Relaxed structures from a DFT study of Pt(CH3)3Cp adsorbed on Si-terminated PtSi(011) (axes b < a < c)

They can include metastable forms and reference structures, such as a clean host or a free molecule. Learned potentials proposed many of the starting structures, and made any amorphous part.

A slab (C8H14Pt49Si48), relaxed in rev-vdW-DF2 with the first 48 atoms held:
119
Lattice="13.2958 0 0 -5.9615 11.8844 0 0 0 27.5" pbc="T T F"
Si 6.135 1.099 6
Si 12.101 1.52 6
Si 1.321 4.07 6
Si 7.286 4.491 6
Si -3.494 7.041 6
Si 2.472 7.462 6
Si 4.988 10.012 6
Si -2.342 10.433 6
Pt 3.877 0.831 6.859
Pt 8.06 2.352 6.859
Pt -0.938 3.802 6.859
Pt 3.245 5.323 6.859
Pt 7.544 6.773 6.859
Pt -1.569 8.294 6.859
Pt 2.729 9.744 6.859
Pt 6.912 11.265 6.859
Pt 10.164 0.376 7.21
Pt 1.167 1.826 7.21
Pt 5.35 3.347 7.21
Pt 9.648 4.797 7.21
Pt 0.535 6.318 7.21
Pt 4.834 7.768 7.21
Pt -4.279 9.289 7.21
Pt 0.019 10.739 7.21
Si 7.906 0.108 8.069
Si 10.422 2.658 8.069
Si 3.091 3.079 8.069
Si 5.607 5.629 8.069
Si -1.723 6.051 8.069
Si 0.793 8.601 8.069
Si 6.758 9.022 8.069
Si -4.021 11.572 8.069
Si 4.608 0.151 9.099
Si 7.124 2.701 9.099
Si -0.206 3.122 9.099
Si 2.31 5.672 9.099
Si 8.275 6.093 9.099
Si -2.505 8.643 9.099
Si 3.461 9.065 9.099
Si 5.977 11.615 9.099
Pt 0.567 0.984 9.958
Pt 4.866 2.433 9.958
Pt 9.049 3.955 9.958
Pt 0.051 5.405 9.958
Pt 4.234 6.926 9.958
Pt 8.533 8.376 9.958
Pt -0.58 9.897 9.958
Pt 3.719 11.347 9.958
Pt 6.938 0.492 10.248
Pt 11.174 1.964 10.277
Pt 2.139 3.445 10.267
Pt 6.36 4.939 10.265
Pt -2.676 6.415 10.269
Pt 1.543 7.898 10.255
Pt 5.81 9.383 10.261
Pt -3.271 10.879 10.26
Si 1.711 10.22 11.032
Si 2.84 1.299 11.121
Si 8.943 1.646 11.123
Si -1.97 4.271 11.131
Si 4.131 4.605 11.124
Si 6.516 7.24 11.117
Si -0.693 7.579 11.124
Si 7.795 10.551 11.129
Si -0.449 1.223 12.299
Si 5.533 1.647 12.28
Si 8.056 4.194 12.291
Si 0.704 4.608 12.297
Si 3.24 7.13 12.274
Si 9.205 7.59 12.296
Si -1.605 10.134 12.292
Si 4.406 10.559 12.285
Pt 1.54 2.425 13.044
Pt 5.726 3.947 13.045
Pt 5.209 8.363 13.038
Pt 0.399 11.322 12.964
Pt 10.521 0.956 13.099
Pt 10.029 5.413 13.057
Pt 0.898 6.909 13.062
Pt 2.444 9.32 13.084
Pt -3.908 9.892 13.063
Pt 3.578 0.429 13.202
Pt 7.84 1.901 13.209
Pt -1.252 3.387 13.215
Pt 3.018 4.865 13.207
Pt 7.244 6.363 13.197
Pt -1.772 7.859 13.239
Pt 6.692 10.81 13.216
Si 0.211 9.116 14.091
Si 2.599 11.591 14.117
Si 1.295 0.179 14.17
Si 3.821 2.718 14.172
Si 9.762 3.141 14.167
Si -0.998 5.683 14.175
Si 4.964 6.105 14.173
Si 7.468 8.647 14.173
C 0.516 9.524 16.029
C 2.326 11.178 16.038
H 0.121 11.767 16.11
C 0.849 10.98 16.321
C 1.825 8.879 16.437
H 1.974 7.804 16.54
H -0.387 9.129 16.542
C 2.831 9.823 16.464
H 8.739 0.142 16.578
H 3.883 9.586 16.628
Pt 1.217 10.071 18.324
H 8.558 0.262 19.003
H -1.214 10.487 19.051
H 5.674 0.12 19.283
C -0.276 10.917 19.437
H 3.457 10.635 19.51
C 2.498 11.166 19.489
H 0.737 7.807 19.601
H 2.495 8.157 19.7
C 1.488 8.59 19.793
H -0.182 10.689 20.507
H 2.108 11.283 20.506
H 1.351 8.979 20.811

A slab (C8H14Pt49Si48), relaxed in rev-vdW-DF2 with the first 48 atoms held:
119
Lattice="13.2958 0 0 -5.9615 11.8844 0 0 0 27.5" pbc="T T F"
Si 6.135 1.099 6
Si 12.101 1.52 6
Si 1.321 4.07 6
Si 7.286 4.491 6
Si -3.494 7.041 6
Si 2.472 7.462 6
Si 4.988 10.012 6
Si -2.342 10.433 6
Pt 3.877 0.831 6.859
Pt 8.06 2.352 6.859
Pt -0.938 3.802 6.859
Pt 3.245 5.323 6.859
Pt 7.544 6.773 6.859
Pt -1.569 8.294 6.859
Pt 2.729 9.744 6.859
Pt 6.912 11.265 6.859
Pt 10.164 0.376 7.21
Pt 1.167 1.826 7.21
Pt 5.35 3.347 7.21
Pt 9.648 4.797 7.21
Pt 0.535 6.318 7.21
Pt 4.834 7.768 7.21
Pt -4.279 9.289 7.21
Pt 0.019 10.739 7.21
Si 7.906 0.108 8.069
Si 10.422 2.658 8.069
Si 3.091 3.079 8.069
Si 5.607 5.629 8.069
Si -1.723 6.051 8.069
Si 0.793 8.601 8.069
Si 6.758 9.022 8.069
Si -4.021 11.572 8.069
Si 4.608 0.151 9.099
Si 7.124 2.701 9.099
Si -0.206 3.122 9.099
Si 2.31 5.672 9.099
Si 8.275 6.093 9.099
Si -2.505 8.643 9.099
Si 3.461 9.065 9.099
Si 5.977 11.615 9.099
Pt 0.567 0.984 9.958
Pt 4.866 2.433 9.958
Pt 9.049 3.955 9.958
Pt 0.051 5.405 9.958
Pt 4.234 6.926 9.958
Pt 8.533 8.376 9.958
Pt -0.58 9.897 9.958
Pt 3.719 11.347 9.958
Pt 6.955 0.472 10.267
Pt 11.177 1.968 10.265
Pt 2.138 3.444 10.265
Pt 6.362 4.941 10.265
Pt -2.673 6.411 10.262
Pt 1.552 7.912 10.264
Pt 5.798 9.39 10.271
Pt -3.266 10.882 10.267
Si 2.843 1.302 11.124
Si 8.947 1.637 11.123
Si -1.966 4.268 11.122
Si 4.129 4.612 11.121
Si 6.507 7.243 11.098
Si -0.679 7.579 11.12
Si 1.697 10.212 11.127
Si 7.786 10.573 11.102
Si -0.431 1.228 12.288
Si 5.532 1.642 12.289
Si 8.056 4.183 12.288
Si 0.719 4.616 12.292
Si 3.24 7.165 12.295
Si 9.222 7.565 12.275
Si -1.575 10.135 12.283
Si 4.386 10.551 12.287
Pt 10.539 0.979 13.047
Pt 1.546 2.426 13.049
Pt 5.729 3.949 13.046
Pt 10.031 5.39 13.048
Pt 0.911 6.926 13.047
Pt -3.909 9.885 13.027
Pt 0.397 11.34 13.046
Pt 5.214 8.364 13.074
Pt 3.572 0.418 13.2
Pt 7.835 1.897 13.2
Pt -1.236 3.397 13.205
Pt 3.022 4.868 13.197
Pt 7.242 6.362 13.181
Pt -1.786 7.841 13.204
Pt 2.434 9.339 13.209
Pt 6.689 10.831 13.197
Si 7.482 8.668 14.048
Si 1.296 0.168 14.18
Si 3.819 2.714 14.168
Si 9.779 3.129 14.182
Si -0.987 5.686 14.175
Si 4.957 6.097 14.177
Si 0.153 9.086 14.173
Si 2.673 11.63 14.169
H -3.182 8.175 15.94
C 7.878 8.583 16.125
C 9.134 7.809 16.244
H 7.868 9.667 16.305
H 9.508 5.645 16.587
C 8.817 6.485 16.58
C 6.856 7.702 16.725
C 7.401 6.418 16.879
H 5.809 7.97 16.856
H 6.855 5.52 17.158
Pt 8.439 7.824 18.471
H -3.209 9.815 18.722
H -2.333 8.287 19.07
C -3.254 8.855 19.257
H 9.697 5.798 19.524
H 6.967 9.675 19.561
C 8.871 6.404 19.913
C 7.266 8.683 19.932
H 7.968 5.798 20.053
H 6.372 8.063 20.084
H -3.366 9.039 20.332
H 9.16 6.881 20.855
H 7.799 8.799 20.884

A slab (C8H14Pt49Si48), relaxed in rev-vdW-DF2 with the first 48 atoms held:
119
Lattice="13.2958 0 0 -5.9615 11.8844 0 0 0 27.5" pbc="T T F"
Si 6.135 1.099 6
Si 12.101 1.52 6
Si 1.321 4.07 6
Si 7.286 4.491 6
Si -3.494 7.041 6
Si 2.472 7.462 6
Si 4.988 10.012 6
Si -2.342 10.433 6
Pt 3.877 0.831 6.859
Pt 8.06 2.352 6.859
Pt -0.938 3.802 6.859
Pt 3.245 5.323 6.859
Pt 7.544 6.773 6.859
Pt -1.569 8.294 6.859
Pt 2.729 9.744 6.859
Pt 6.912 11.265 6.859
Pt 10.164 0.376 7.21
Pt 1.167 1.826 7.21
Pt 5.35 3.347 7.21
Pt 9.648 4.797 7.21
Pt 0.535 6.318 7.21
Pt 4.834 7.768 7.21
Pt -4.279 9.289 7.21
Pt 0.019 10.739 7.21
Si 7.906 0.108 8.069
Si 10.422 2.658 8.069
Si 3.091 3.079 8.069
Si 5.607 5.629 8.069
Si -1.723 6.051 8.069
Si 0.793 8.601 8.069
Si 6.758 9.022 8.069
Si -4.021 11.572 8.069
Si 4.608 0.151 9.099
Si 7.124 2.701 9.099
Si -0.206 3.122 9.099
Si 2.31 5.672 9.099
Si 8.275 6.093 9.099
Si -2.505 8.643 9.099
Si 3.461 9.065 9.099
Si 5.977 11.615 9.099
Pt 0.567 0.984 9.958
Pt 4.866 2.433 9.958
Pt 9.049 3.955 9.958
Pt 0.051 5.405 9.958
Pt 4.234 6.926 9.958
Pt 8.533 8.376 9.958
Pt -0.58 9.897 9.958
Pt 3.719 11.347 9.958
Pt 5.791 9.406 10.247
Pt 6.953 0.473 10.267
Pt 11.174 1.967 10.266
Pt 2.139 3.443 10.27
Pt 6.358 4.927 10.255
Pt -2.671 6.411 10.26
Pt 1.544 7.908 10.261
Pt -3.269 10.876 10.28
Si 6.523 7.248 11.031
Si 2.843 1.3 11.132
Si 8.945 1.634 11.124
Si -1.965 4.268 11.118
Si 4.122 4.609 11.125
Si -0.685 7.58 11.128
Si 1.693 10.212 11.122
Si 7.794 10.563 11.119
Si -0.426 1.226 12.291
Si 5.518 1.637 12.297
Si 8.053 4.16 12.274
Si 0.723 4.619 12.296
Si 3.215 7.158 12.297
Si 9.222 7.584 12.281
Si -1.598 10.136 12.298
Si 4.383 10.562 12.279
Pt 10.539 0.977 13.046
Pt 10.021 5.391 13.037
Pt 5.213 8.353 12.96
Pt 0.391 11.339 13.042
Pt 1.547 2.441 13.058
Pt 5.712 3.939 13.063
Pt 7.251 6.349 13.085
Pt 0.907 6.922 13.062
Pt -3.925 9.866 13.104
Pt 3.56 0.414 13.216
Pt 7.831 1.894 13.205
Pt -1.239 3.393 13.199
Pt 3.04 4.886 13.233
Pt -1.79 7.839 13.216
Pt 2.431 9.341 13.202
Pt 6.691 10.821 13.207
Si 5.023 6.145 14.121
Si 7.412 8.622 14.086
Si 1.279 0.173 14.172
Si 3.817 2.715 14.172
Si 9.777 3.133 14.174
Si -1.013 5.677 14.172
Si 0.149 9.092 14.168
Si 2.671 11.631 14.172
C 7.154 8.188 16.009
C 5.316 6.562 16.05
H 4.962 8.815 16.113
C 5.67 8.009 16.32
C 7.664 6.822 16.407
C 6.619 5.923 16.474
H 8.719 6.563 16.497
H 7.647 9.041 16.526
H 6.749 4.853 16.647
H 4.431 6.206 16.597
Pt 6.576 7.572 18.311
H 4.371 6.42 19.008
H 6.443 10.04 19.029
H 4.837 9.285 19.288
C 5.919 9.156 19.427
H 5.787 5.413 19.521
C 5.358 6.422 19.49
H 8.89 7.815 19.57
H 8.363 6.102 19.666
C 8.036 7.148 19.765
H 5.286 6.833 20.503
H 6.152 9.042 20.493
H 7.673 7.32 20.788

A slab (C8H14Pt49Si48), relaxed in rev-vdW-DF2 with the first 48 atoms held:
119
Lattice="13.2958 0 0 -5.9615 11.8844 0 0 0 27.5" pbc="T T F"
Si 6.135 1.099 6
Si 12.101 1.52 6
Si 1.321 4.07 6
Si 7.286 4.491 6
Si -3.494 7.041 6
Si 2.472 7.462 6
Si 4.988 10.012 6
Si -2.342 10.433 6
Pt 3.877 0.831 6.859
Pt 8.06 2.352 6.859
Pt -0.938 3.802 6.859
Pt 3.245 5.323 6.859
Pt 7.544 6.773 6.859
Pt -1.569 8.294 6.859
Pt 2.729 9.744 6.859
Pt 6.912 11.265 6.859
Pt 10.164 0.376 7.21
Pt 1.167 1.826 7.21
Pt 5.35 3.347 7.21
Pt 9.648 4.797 7.21
Pt 0.535 6.318 7.21
Pt 4.834 7.768 7.21
Pt -4.279 9.289 7.21
Pt 0.019 10.739 7.21
Si 7.906 0.108 8.069
Si 10.422 2.658 8.069
Si 3.091 3.079 8.069
Si 5.607 5.629 8.069
Si -1.723 6.051 8.069
Si 0.793 8.601 8.069
Si 6.758 9.022 8.069
Si -4.021 11.572 8.069
Si 4.608 0.151 9.099
Si 7.124 2.701 9.099
Si -0.206 3.122 9.099
Si 2.31 5.672 9.099
Si 8.275 6.093 9.099
Si -2.505 8.643 9.099
Si 3.461 9.065 9.099
Si 5.977 11.615 9.099
Pt 0.567 0.984 9.958
Pt 4.866 2.433 9.958
Pt 9.049 3.955 9.958
Pt 0.051 5.405 9.958
Pt 4.234 6.926 9.958
Pt 8.533 8.376 9.958
Pt -0.58 9.897 9.958
Pt 3.719 11.347 9.958
Pt 6.949 0.473 10.272
Pt 11.175 1.971 10.263
Pt 2.135 3.449 10.264
Pt 6.358 4.943 10.268
Pt -2.678 6.415 10.264
Pt 1.556 7.907 10.268
Pt 5.803 9.388 10.265
Pt -3.274 10.883 10.262
Si 2.837 1.306 11.121
Si 8.944 1.64 11.125
Si -1.969 4.272 11.123
Si 4.126 4.61 11.126
Si 6.506 7.246 11.123
Si -0.681 7.575 11.089
Si 1.719 10.215 11.102
Si 7.79 10.557 11.121
Si -0.433 1.231 12.293
Si 5.524 1.649 12.289
Si 8.038 4.189 12.289
Si 0.707 4.628 12.3
Si 3.226 7.17 12.287
Si 9.178 7.589 12.28
Si -1.615 10.151 12.271
Si 4.39 10.567 12.286
Pt 10.538 0.991 13.044
Pt 5.715 3.956 13.044
Pt 10.012 5.4 13.04
Pt 0.381 11.329 13.041
Pt 1.541 2.439 13.052
Pt 0.897 6.93 13.076
Pt 5.208 8.375 13.05
Pt -3.916 9.892 13.053
Pt 3.566 0.435 13.202
Pt 7.825 1.889 13.202
Pt -1.243 3.407 13.205
Pt 3.013 4.883 13.206
Pt 7.238 6.368 13.2
Pt -1.805 7.83 13.162
Pt 2.447 9.353 13.196
Pt 6.688 10.817 13.204
Si 0.152 9.088 14.036
Si 1.283 0.181 14.176
Si 3.811 2.732 14.175
Si 9.768 3.145 14.168
Si -1.017 5.692 14.188
Si 4.956 6.119 14.17
Si 7.471 8.659 14.18
Si 2.679 11.636 14.176
H -2.481 9.581 15.915
C -0.242 9.179 16.102
C -1.506 9.94 16.241
H -0.225 8.092 16.272
C -1.202 11.252 16.629
H 4.06 0.2 16.668
C 0.773 10.054 16.724
H 1.821 9.789 16.851
C 0.213 11.321 16.932
H 6.712 0.33 17.243
Pt -0.819 9.843 18.464
H -2.434 7.815 18.652
H -3.346 9.324 18.995
C -2.419 8.77 19.199
H 0.669 7.955 19.462
H -2.137 11.77 19.631
C 0.352 8.919 19.888
C -1.262 11.199 19.963
H 1.236 9.54 20.087
H -0.386 11.85 20.078
H -2.332 8.575 20.274
H -0.189 8.74 20.825
H -1.479 10.683 20.904

A slab (C8H14Pt49Si48), relaxed in rev-vdW-DF2 with the first 48 atoms held:
119
Lattice="13.2958 0 0 -5.9615 11.8844 0 0 0 27.5" pbc="T T F"
Si 6.135 1.099 6
Si 12.101 1.52 6
Si 1.321 4.07 6
Si 7.286 4.491 6
Si -3.494 7.041 6
Si 2.472 7.462 6
Si 4.988 10.012 6
Si -2.342 10.433 6
Pt 3.877 0.831 6.859
Pt 8.06 2.352 6.859
Pt -0.938 3.802 6.859
Pt 3.245 5.323 6.859
Pt 7.544 6.773 6.859
Pt -1.569 8.294 6.859
Pt 2.729 9.744 6.859
Pt 6.912 11.265 6.859
Pt 10.164 0.376 7.21
Pt 1.167 1.826 7.21
Pt 5.35 3.347 7.21
Pt 9.648 4.797 7.21
Pt 0.535 6.318 7.21
Pt 4.834 7.768 7.21
Pt -4.279 9.289 7.21
Pt 0.019 10.739 7.21
Si 7.906 0.108 8.069
Si 10.422 2.658 8.069
Si 3.091 3.079 8.069
Si 5.607 5.629 8.069
Si -1.723 6.051 8.069
Si 0.793 8.601 8.069
Si 6.758 9.022 8.069
Si -4.021 11.572 8.069
Si 4.608 0.151 9.099
Si 7.124 2.701 9.099
Si -0.206 3.122 9.099
Si 2.31 5.672 9.099
Si 8.275 6.093 9.099
Si -2.505 8.643 9.099
Si 3.461 9.065 9.099
Si 5.977 11.615 9.099
Pt 0.567 0.984 9.958
Pt 4.866 2.433 9.958
Pt 9.049 3.955 9.958
Pt 0.051 5.405 9.958
Pt 4.234 6.926 9.958
Pt 8.533 8.376 9.958
Pt -0.58 9.897 9.958
Pt 3.719 11.347 9.958
Pt 6.952 0.473 10.265
Pt 11.177 1.97 10.265
Pt 2.141 3.44 10.262
Pt 6.366 4.941 10.264
Pt -2.683 6.418 10.271
Pt 1.549 7.911 10.266
Pt 5.808 9.385 10.267
Pt -3.266 10.882 10.265
Si 2.848 1.297 11.122
Si 8.944 1.641 11.121
Si -1.974 4.272 11.099
Si 4.135 4.608 11.12
Si 6.511 7.241 11.127
Si -0.695 7.603 11.101
Si 1.696 10.216 11.124
Si 7.799 10.55 11.123
Si -0.425 1.212 12.288
Si 5.533 1.646 12.293
Si 8.055 4.194 12.296
Si 0.74 4.594 12.275
Si 3.24 7.164 12.283
Si 9.2 7.58 12.287
Si -1.578 10.142 12.288
Si 4.385 10.556 12.289
Pt 10.544 0.979 13.046
Pt 1.549 2.419 13.048
Pt 5.725 3.955 13.047
Pt 0.905 6.915 13.026
Pt 5.211 8.369 13.046
Pt -3.905 9.893 13.047
Pt 0.399 11.34 13.049
Pt 10.028 5.393 13.074
Pt 3.578 0.426 13.205
Pt 7.837 1.897 13.198
Pt -1.24 3.392 13.182
Pt 3.028 4.87 13.204
Pt 7.248 6.368 13.209
Pt -1.793 7.86 13.195
Pt 2.425 9.332 13.2
Pt 6.688 10.81 13.2
Si -0.999 5.698 14.047
Si 1.298 0.158 14.182
Si 3.828 2.715 14.175
Si 9.772 3.126 14.178
Si 4.968 6.115 14.173
Si 7.488 8.66 14.169
Si 0.149 9.082 14.18
Si 2.672 11.628 14.167
H 1.639 5.237 15.937
C -0.6 5.624 16.123
C 0.663 4.863 16.244
H -0.62 6.709 16.297
H 1.06 2.705 16.602
C 0.36 3.538 16.589
C -1.613 4.736 16.729
C -1.055 3.459 16.891
H 10.633 4.994 16.859
H 11.704 2.558 17.176
Pt -0.031 4.887 18.472
H 1.582 6.905 18.749
H 2.496 5.384 19.02
C 1.57 5.926 19.251
H -1.548 6.729 19.512
H 1.289 2.931 19.589
C 0.404 3.483 19.928
C -1.208 5.765 19.919
H -0.468 2.821 20.006
H -2.078 5.123 20.115
H 1.486 6.072 20.335
H 0.601 3.967 20.89
H -0.663 5.94 20.854
